Relaxed structures from a DFT study of an adlayer of atomic O on Al-terminated Al3Ti(110)

They can include metastable forms and reference structures, such as a clean host or a free molecule. Learned potentials proposed many of the starting structures, and made any amorphous part.

A slab (Al66O24Ti18), relaxed in rev-vdW-DF2 with the first 48 atoms held:
108
Lattice="10.842 0 0 -2.7105 12.9145 0 0 0 22.5" pbc="T T F"
Al 1.355 2.152 6
Al 4.066 2.152 6
Al 6.776 2.152 6
Al 9.487 2.152 6
Al -1.355 6.457 6
Al 1.355 6.457 6
Al 4.066 6.457 6
Al 6.776 6.457 6
Al -1.355 10.762 6
Al 1.355 10.762 6
Al 4.066 10.762 6
Al 6.776 10.762 6
Al 0 0 7.355
Ti 2.711 0 7.355
Al 5.421 0 7.355
Ti 8.132 0 7.355
Ti 0 4.305 7.355
Al 2.71 4.305 7.355
Ti 5.421 4.305 7.355
Al 8.132 4.305 7.355
Al 0 8.61 7.355
Ti 2.711 8.61 7.355
Al 5.421 8.61 7.355
Ti 8.131 8.61 7.355
Al 1.355 2.152 8.71
Al 4.066 2.152 8.71
Al 6.776 2.152 8.71
Al 9.487 2.152 8.71
Al -1.355 6.457 8.71
Al 1.355 6.457 8.71
Al 4.066 6.457 8.71
Al 6.776 6.457 8.71
Al -1.355 10.762 8.71
Al 1.355 10.762 8.71
Al 4.066 10.762 8.71
Al 6.776 10.762 8.71
Ti 0 0 10.066
Al 2.711 0 10.066
Ti 5.421 0 10.066
Al 8.132 0 10.066
Al 0 4.305 10.066
Ti 2.71 4.305 10.066
Al 5.421 4.305 10.066
Ti 8.132 4.305 10.066
Ti 0 8.61 10.066
Al 2.711 8.61 10.066
Ti 5.421 8.61 10.066
Al 8.131 8.61 10.066
Al 9.467 2.18 11.336
Al -1.312 6.422 11.325
Al 6.776 6.434 11.306
Al -1.435 10.737 11.314
Al 1.418 10.787 11.316
Al 1.342 2.104 11.373
Al 4.103 2.101 11.442
Al 6.753 2.272 11.462
Al 4.014 6.429 11.459
Al 1.299 6.571 11.537
Al 4.091 10.793 11.526
Al 6.774 10.702 11.579
Al 2.704 4.289 12.643
Ti 8.254 0.044 12.673
Ti 0.096 4.15 12.688
Ti 5.46 4.465 12.678
Al 5.355 8.392 12.699
Ti 8.133 8.37 12.662
Ti -0.047 12.828 12.705
Ti 2.765 8.655 12.779
Al -0.074 8.95 12.904
Al 5.372 0.144 13.117
Al 8.203 4.73 13.171
O 1.105 7.628 13.374
O 3.945 1.311 13.527
Al 8.125 12.343 13.505
O 6.887 0.976 13.695
O 1.452 5.112 13.679
O 0.058 10.761 13.729
Al 9.47 2.268 13.94
O 9.528 0.506 14.15
O 3.842 4.053 14.068
O 8.364 6.332 14.107
O 6.544 8.444 14.171
O 1.412 0.26 14.266
Al 3.829 10.732 14.271
Al 6.692 2.62 14.408
O -1.292 8.679 14.366
Al 6.588 10.263 14.443
O 0.128 2.941 14.513
O 8.261 3.384 14.592
Al 4.07 5.822 14.558
O 2.526 9.506 14.566
O 2.529 12.007 14.602
O 5.78 5.672 14.688
Al 1.359 6.512 14.838
O 8.121 11.03 14.859
Al 1.319 1.822 15.025
Al 4.023 2.467 15.025
Al 6.923 6.9 15.108
Al -1.142 10.33 15.122
Al 1.357 10.758 15.081
O 5.207 10.782 15.275
O 2.952 6.663 15.471
Al -1.48 7.165 15.459
O 5.582 2.516 15.68
O 0.01 6.509 15.851
O 2.617 2.27 15.967
O 0.121 10.545 16.267
O 7.923 7.431 16.394

A slab (Al66O24Ti18), relaxed in rev-vdW-DF2 with the first 48 atoms held:
108
Lattice="10.842 0 0 -2.7105 12.9145 0 0 0 22.5" pbc="T T F"
Al 1.355 2.152 6
Al 4.066 2.152 6
Al 6.776 2.152 6
Al 9.487 2.152 6
Al -1.355 6.457 6
Al 1.355 6.457 6
Al 4.066 6.457 6
Al 6.776 6.457 6
Al -1.355 10.762 6
Al 1.355 10.762 6
Al 4.066 10.762 6
Al 6.776 10.762 6
Al 0 0 7.355
Ti 2.711 0 7.355
Al 5.421 0 7.355
Ti 8.132 0 7.355
Ti 0 4.305 7.355
Al 2.71 4.305 7.355
Ti 5.421 4.305 7.355
Al 8.132 4.305 7.355
Al 0 8.61 7.355
Ti 2.711 8.61 7.355
Al 5.421 8.61 7.355
Ti 8.131 8.61 7.355
Al 1.355 2.152 8.71
Al 4.066 2.152 8.71
Al 6.776 2.152 8.71
Al 9.487 2.152 8.71
Al -1.355 6.457 8.71
Al 1.355 6.457 8.71
Al 4.066 6.457 8.71
Al 6.776 6.457 8.71
Al -1.355 10.762 8.71
Al 1.355 10.762 8.71
Al 4.066 10.762 8.71
Al 6.776 10.762 8.71
Ti 0 0 10.066
Al 2.711 0 10.066
Ti 5.421 0 10.066
Al 8.132 0 10.066
Al 0 4.305 10.066
Ti 2.71 4.305 10.066
Al 5.421 4.305 10.066
Ti 8.132 4.305 10.066
Ti 0 8.61 10.066
Al 2.711 8.61 10.066
Ti 5.421 8.61 10.066
Al 8.131 8.61 10.066
Al 9.489 2.142 11.268
Al 6.686 6.453 11.324
Al 9.47 6.503 11.276
Al -1.442 10.768 11.302
Al 1.437 10.776 11.28
Al 1.3 2.148 11.352
Al 4.056 2.166 11.385
Al 6.809 2.207 11.444
Al 1.291 6.519 11.467
Al 3.99 6.47 11.478
Al 4.093 10.833 11.5
Al 6.781 10.758 11.529
Al 2.453 4.401 12.537
Ti 8.335 0.096 12.7
Ti 8.074 8.425 12.694
Al 5.304 8.532 12.719
Ti 0.024 12.828 12.699
Ti 5.495 4.428 12.94
Ti 2.7 8.738 12.853
Al 5.425 0.327 12.961
Ti -0.192 3.986 12.982
Al -0.183 9.101 12.96
Al 8.122 5.089 13.143
O 3.955 1.511 13.236
O 6.913 1.37 13.323
O 1.081 5.441 13.299
Al -2.571 12.605 13.458
O 1.023 7.993 13.604
O 0.098 10.893 13.708
O 3.527 4.386 13.947
O 9.568 0.614 14.069
O 8.19 6.663 14.117
O 1.611 0.459 14.176
O 6.474 8.717 14.191
Al 3.869 11.011 14.185
Al 3.898 6.199 14.315
Al 6.639 10.54 14.348
O 0.132 2.919 14.44
Al 7.162 2.807 14.479
O -1.366 8.891 14.478
O 2.528 12.282 14.507
O 2.655 9.763 14.593
Al 3.811 2.72 14.731
O 5.498 3.174 14.716
O 5.569 6.007 14.702
Al 1.129 6.638 14.779
O 8.188 11.274 14.783
Al 1.421 10.961 15.048
O 5.274 11.191 15.136
Al 6.747 7.172 15.17
Al -1.112 10.555 15.155
Al 1.503 1.839 15.397
O 2.715 6.694 15.403
Al 9.786 1.822 15.454
Al 9.212 7.366 15.519
O 8.262 2.519 15.726
O -0.227 6.474 15.776
O 0.191 10.81 16.248
O 0.249 1.357 16.477
O 7.779 7.604 16.469

A slab (Al66O27Ti18), relaxed in rev-vdW-DF2 with the first 48 atoms held:
111
Lattice="10.842 0 0 -2.7105 12.9145 0 0 0 22.5" pbc="T T F"
Al 1.355 2.152 6
Al 4.066 2.152 6
Al 6.776 2.152 6
Al 9.487 2.152 6
Al -1.355 6.457 6
Al 1.355 6.457 6
Al 4.066 6.457 6
Al 6.776 6.457 6
Al -1.355 10.762 6
Al 1.355 10.762 6
Al 4.066 10.762 6
Al 6.776 10.762 6
Al 0 0 7.355
Ti 2.711 0 7.355
Al 5.421 0 7.355
Ti 8.132 0 7.355
Ti 0 4.305 7.355
Al 2.71 4.305 7.355
Ti 5.421 4.305 7.355
Al 8.132 4.305 7.355
Al 0 8.61 7.355
Ti 2.711 8.61 7.355
Al 5.421 8.61 7.355
Ti 8.131 8.61 7.355
Al 1.355 2.152 8.71
Al 4.066 2.152 8.71
Al 6.776 2.152 8.71
Al 9.487 2.152 8.71
Al -1.355 6.457 8.71
Al 1.355 6.457 8.71
Al 4.066 6.457 8.71
Al 6.776 6.457 8.71
Al -1.355 10.762 8.71
Al 1.355 10.762 8.71
Al 4.066 10.762 8.71
Al 6.776 10.762 8.71
Ti 0 0 10.066
Al 2.711 0 10.066
Ti 5.421 0 10.066
Al 8.132 0 10.066
Al 0 4.305 10.066
Ti 2.71 4.305 10.066
Al 5.421 4.305 10.066
Ti 8.132 4.305 10.066
Ti 0 8.61 10.066
Al 2.711 8.61 10.066
Ti 5.421 8.61 10.066
Al 8.131 8.61 10.066
Al 6.848 6.418 11.236
Al 3.956 2.153 11.31
Al 3.991 6.387 11.347
Al 6.733 2.13 11.426
Al 1.357 2.195 11.375
Al 9.444 2.192 11.406
Al 1.371 10.721 11.422
Al -1.286 10.75 11.45
Al 4.131 10.756 11.424
Al 1.326 6.468 11.519
Al 6.812 10.771 11.452
Al 9.439 6.455 11.559
Ti 2.676 0.012 12.56
Al 10.831 0.034 12.583
Al 2.654 12.817 12.644
Ti 8.126 0.008 12.743
Ti 5.273 4.354 12.815
Al 5.469 8.216 12.777
Ti 2.829 8.508 12.836
Ti 8.207 8.722 12.755
Ti -0.085 4.345 12.85
Al 0.09 8.73 12.892
O 6.574 2.759 13.196
O 4.424 6.625 13.213
O 9.665 1.216 13.33
O 1.463 10.024 13.345
O 3.931 11.635 13.255
Al 8.116 4.034 13.458
O 1.031 2.914 13.817
O 4.019 3.154 13.807
O 6.701 5.131 13.864
O 4.177 0.071 14.105
O 6.775 7.919 14.078
O 4.726 9.307 14.07
O -1.589 12.87 14.075
Al -1.413 11.015 14.331
Al 1.326 6.591 14.391
Al -1.28 6.461 14.486
O -0.084 7.804 14.457
O 8.144 9.876 14.479
Al 2.482 3.669 14.554
O 0.074 5.282 14.57
O 7.68 0.555 14.742
O 2.585 7.822 14.737
Al 6.799 2.111 14.903
Al 6.465 9.558 14.897
Al 1.415 11.052 14.906
Al 4.127 1.671 15.005
O 8.305 3.058 15.044
O 2.631 5.339 14.999
Al 3.883 6.637 14.991
Al 4.31 10.957 14.963
Al 1.032 1.5 15.061
Al 9.182 1.494 15.077
Al 6.774 6.402 15.139
O -0.172 10.987 15.481
O 2.563 2.149 15.649
O 8.381 6.366 15.704
O 5.861 10.909 15.735
O 2.839 11.031 15.791
O 5.482 2.015 15.938
O 5.272 6.558 15.957
O 10.532 1.348 16.07

A slab (Al66O27Ti18), relaxed in rev-vdW-DF2 with the first 48 atoms held:
111
Lattice="10.842 0 0 -2.7105 12.9145 0 0 0 22.5" pbc="T T F"
Al 1.355 2.152 6
Al 4.066 2.152 6
Al 6.776 2.152 6
Al 9.487 2.152 6
Al -1.355 6.457 6
Al 1.355 6.457 6
Al 4.066 6.457 6
Al 6.776 6.457 6
Al -1.355 10.762 6
Al 1.355 10.762 6
Al 4.066 10.762 6
Al 6.776 10.762 6
Al 0 0 7.355
Ti 2.711 0 7.355
Al 5.421 0 7.355
Ti 8.132 0 7.355
Ti 0 4.305 7.355
Al 2.71 4.305 7.355
Ti 5.421 4.305 7.355
Al 8.132 4.305 7.355
Al 0 8.61 7.355
Ti 2.711 8.61 7.355
Al 5.421 8.61 7.355
Ti 8.131 8.61 7.355
Al 1.355 2.152 8.71
Al 4.066 2.152 8.71
Al 6.776 2.152 8.71
Al 9.487 2.152 8.71
Al -1.355 6.457 8.71
Al 1.355 6.457 8.71
Al 4.066 6.457 8.71
Al 6.776 6.457 8.71
Al -1.355 10.762 8.71
Al 1.355 10.762 8.71
Al 4.066 10.762 8.71
Al 6.776 10.762 8.71
Ti 0 0 10.066
Al 2.711 0 10.066
Ti 5.421 0 10.066
Al 8.132 0 10.066
Al 0 4.305 10.066
Ti 2.71 4.305 10.066
Al 5.421 4.305 10.066
Ti 8.132 4.305 10.066
Ti 0 8.61 10.066
Al 2.711 8.61 10.066
Ti 5.421 8.61 10.066
Al 8.131 8.61 10.066
Al 6.844 6.434 11.243
Al 3.968 2.155 11.304
Al 3.982 6.397 11.341
Al 6.739 2.133 11.421
Al 1.37 2.194 11.357
Al 9.455 2.186 11.407
Al 1.368 10.726 11.425
Al 4.133 10.764 11.422
Al 1.304 6.438 11.517
Al -1.293 10.755 11.46
Al 6.819 10.765 11.473
Al 9.415 6.447 11.57
Al 0.005 0.041 12.584
Ti 2.707 0.027 12.563
Ti 8.177 8.706 12.741
Al 2.697 12.814 12.652
Ti 8.145 0.029 12.768
Ti 5.245 4.389 12.808
Al 5.455 8.224 12.78
Ti 2.765 8.511 12.81
Ti -0.082 4.346 12.859
Al 0.053 8.697 12.859
O 6.569 2.805 13.171
O 4.444 6.518 13.211
O 9.704 1.293 13.272
Al 8.092 4.087 13.344
O 1.436 10.015 13.342
O 3.977 11.635 13.274
O 4.031 3.157 13.804
O 6.707 5.179 13.842
O 4.38 9.175 13.843
O 1.028 2.917 13.851
O 4.232 0.083 14.108
O -1.582 12.894 14.077
O 6.687 8.01 14.155
Al -1.302 11.054 14.287
Al 1.255 6.542 14.386
O -0.128 7.799 14.436
Al -1.344 6.482 14.508
Al 2.494 3.646 14.556
O -0.024 5.273 14.605
O 8.402 9.786 14.573
O 7.753 0.649 14.708
O 2.506 7.763 14.705
Al 6.839 2.178 14.875
Al 4.286 10.671 14.857
Al 1.456 11.07 14.908
Al 9.231 1.622 15.013
Al 4.174 1.679 15.01
O 8.333 3.166 14.974
O 2.574 5.309 15.007
Al 3.825 6.608 14.96
Al 1.06 1.497 15.084
Al 6.705 6.404 15.14
Al 6.846 9.468 15.176
O -0.121 11.098 15.504
O 2.601 2.129 15.654
O 8.304 6.52 15.73
O 5.804 10.657 15.692
O 2.885 10.934 15.769
O 5.532 2.062 15.925
O 5.202 6.53 15.954
O 10.53 1.389 16.058

A slab (Al66O27Ti18), relaxed in rev-vdW-DF2 with the first 48 atoms held:
111
Lattice="10.842 0 0 -2.7105 12.9145 0 0 0 22.5" pbc="T T F"
Al 1.355 2.152 6
Al 4.066 2.152 6
Al 6.776 2.152 6
Al 9.487 2.152 6
Al -1.355 6.457 6
Al 1.355 6.457 6
Al 4.066 6.457 6
Al 6.776 6.457 6
Al -1.355 10.762 6
Al 1.355 10.762 6
Al 4.066 10.762 6
Al 6.776 10.762 6
Al 0 0 7.355
Ti 2.711 0 7.355
Al 5.421 0 7.355
Ti 8.132 0 7.355
Ti 0 4.305 7.355
Al 2.71 4.305 7.355
Ti 5.421 4.305 7.355
Al 8.132 4.305 7.355
Al 0 8.61 7.355
Ti 2.711 8.61 7.355
Al 5.421 8.61 7.355
Ti 8.131 8.61 7.355
Al 1.355 2.152 8.71
Al 4.066 2.152 8.71
Al 6.776 2.152 8.71
Al 9.487 2.152 8.71
Al -1.355 6.457 8.71
Al 1.355 6.457 8.71
Al 4.066 6.457 8.71
Al 6.776 6.457 8.71
Al -1.355 10.762 8.71
Al 1.355 10.762 8.71
Al 4.066 10.762 8.71
Al 6.776 10.762 8.71
Ti 0 0 10.066
Al 2.711 0 10.066
Ti 5.421 0 10.066
Al 8.132 0 10.066
Al 0 4.305 10.066
Ti 2.71 4.305 10.066
Al 5.421 4.305 10.066
Ti 8.132 4.305 10.066
Ti 0 8.61 10.066
Al 2.711 8.61 10.066
Ti 5.421 8.61 10.066
Al 8.131 8.61 10.066
Al 1.304 2.116 11.24
Al 3.989 2.116 11.326
Al 4.011 6.447 11.324
Al 6.816 6.421 11.307
Al 6.744 2.113 11.362
Al 9.426 2.205 11.393
Al -1.294 10.784 11.443
Al 1.376 10.755 11.357
Al 4.135 10.763 11.428
Al 1.298 6.437 11.467
Al 6.823 10.78 11.452
Al 9.421 6.441 11.551
Ti 2.647 0.033 12.583
Al 10.81 0.075 12.61
Ti 8.118 0.068 12.749
Ti 8.197 8.73 12.745
Al 2.657 12.76 12.654
Ti 5.139 4.27 12.841
Ti 2.774 8.526 12.845
Al 5.477 8.463 12.802
Ti -0.094 4.383 12.918
Al 0.051 8.916 12.855
Al 2.539 3.786 13.033
O 6.562 2.893 13.051
O 4.312 7.082 13.077
O 9.653 1.365 13.204
O 3.893 2.465 13.222
Al 8.04 4.268 13.192
O 3.985 11.693 13.302
O 1.494 9.98 13.471
O 6.584 5.32 13.669
O 1.11 2.955 13.758
O 1.045 0.035 14.096
O 3.604 4.803 14.064
Al 1.059 6.732 14.079
O 6.777 8.03 14.118
O 1.52 12.866 14.099
O 4.74 9.426 14.167
O -0.376 7.864 14.299
O 8.158 10.003 14.432
Al -1.429 11.175 14.476
Al 9.476 6.367 14.612
O 7.698 0.781 14.675
O 0.112 5.346 14.675
Al 6.809 2.324 14.765
O 8.314 3.308 14.802
Al 3.869 6.433 14.764
O 2.449 7.451 14.79
Al 4.06 1.639 14.938
Al 9.202 1.753 14.94
Al 6.502 9.684 14.935
Al 4.325 11.012 15.032
Al 1.427 11.121 14.973
Al 1.115 1.686 15.126
Al 6.681 6.462 15.094
O -0.159 10.98 15.555
O 5.408 2.37 15.655
O 5.909 11.065 15.744
O 2.638 1.668 15.815
O 8.244 6.339 15.761
O 5.16 6.536 15.852
O 2.857 11.068 15.86
O 10.496 1.634 15.983

A slab (Al66O27Ti18), relaxed in rev-vdW-DF2 with the first 48 atoms held:
111
Lattice="10.842 0 0 -2.7105 12.9145 0 0 0 22.5" pbc="T T F"
Al 1.355 2.152 6
Al 4.066 2.152 6
Al 6.776 2.152 6
Al 9.487 2.152 6
Al -1.355 6.457 6
Al 1.355 6.457 6
Al 4.066 6.457 6
Al 6.776 6.457 6
Al -1.355 10.762 6
Al 1.355 10.762 6
Al 4.066 10.762 6
Al 6.776 10.762 6
Al 0 0 7.355
Ti 2.711 0 7.355
Al 5.421 0 7.355
Ti 8.132 0 7.355
Ti 0 4.305 7.355
Al 2.71 4.305 7.355
Ti 5.421 4.305 7.355
Al 8.132 4.305 7.355
Al 0 8.61 7.355
Ti 2.711 8.61 7.355
Al 5.421 8.61 7.355
Ti 8.131 8.61 7.355
Al 1.355 2.152 8.71
Al 4.066 2.152 8.71
Al 6.776 2.152 8.71
Al 9.487 2.152 8.71
Al -1.355 6.457 8.71
Al 1.355 6.457 8.71
Al 4.066 6.457 8.71
Al 6.776 6.457 8.71
Al -1.355 10.762 8.71
Al 1.355 10.762 8.71
Al 4.066 10.762 8.71
Al 6.776 10.762 8.71
Ti 0 0 10.066
Al 2.711 0 10.066
Ti 5.421 0 10.066
Al 8.132 0 10.066
Al 0 4.305 10.066
Ti 2.71 4.305 10.066
Al 5.421 4.305 10.066
Ti 8.132 4.305 10.066
Ti 0 8.61 10.066
Al 2.711 8.61 10.066
Ti 5.421 8.61 10.066
Al 8.131 8.61 10.066
Al 1.289 2.127 11.194
Al 4.005 2.115 11.344
Al 4.002 6.469 11.254
Al 6.861 6.46 11.255
Al 6.728 2.129 11.409
Al 9.409 2.203 11.406
Al 1.394 10.717 11.396
Al 4.156 10.746 11.419
Al 1.304 6.414 11.47
Al -1.271 10.788 11.465
Al 6.845 10.763 11.458
Al 9.431 6.414 11.562
Al -0.001 0.104 12.626
Ti 2.698 0.113 12.594
Ti 5.227 4.606 12.747
Ti 8.193 8.68 12.714
Al 2.706 12.687 12.71
Ti 8.13 0.056 12.765
Al 5.499 8.311 12.843
Ti 2.821 8.428 12.815
Al 0.075 8.805 12.79
O 6.38 2.965 13.047
Ti -0.045 4.333 12.954
O 4.489 6.735 13.082
O 9.666 1.381 13.206
Al 2.596 3.531 13.163
Al 8.064 4.253 13.185
O 3.571 1.974 13.295
O 4.063 11.591 13.291
O 1.502 9.892 13.392
O 6.714 5.323 13.796
O 1.077 2.963 13.933
O 4.317 9.139 13.908
O 1.048 0.053 14.124
O 3.703 4.568 14.085
Al 1.066 6.665 14.082
O 6.724 8.08 14.245
O 1.6 12.677 14.172
O -0.317 7.854 14.301
Al -1.232 11.207 14.348
O 8.416 9.946 14.405
O 7.665 0.799 14.6
Al 9.467 6.419 14.628
Al 6.714 2.325 14.711
O 0.05 5.332 14.687
O 8.243 3.298 14.79
Al 3.897 6.225 14.791
O 2.503 7.256 14.783
Al 9.156 1.768 14.928
Al 4.295 10.625 14.907
Al 1.474 10.965 14.977
Al 4.009 1.393 15.056
Al 1.081 1.625 15.239
Al 6.7 6.447 15.198
Al 6.951 9.578 15.177
O -0.109 10.93 15.575
O 5.362 2.203 15.672
O 5.85 10.723 15.661
O 8.283 6.532 15.839
O 2.904 10.783 15.845
O 5.161 6.394 15.911
O 2.594 1.501 15.96
O 10.41 1.576 16.015
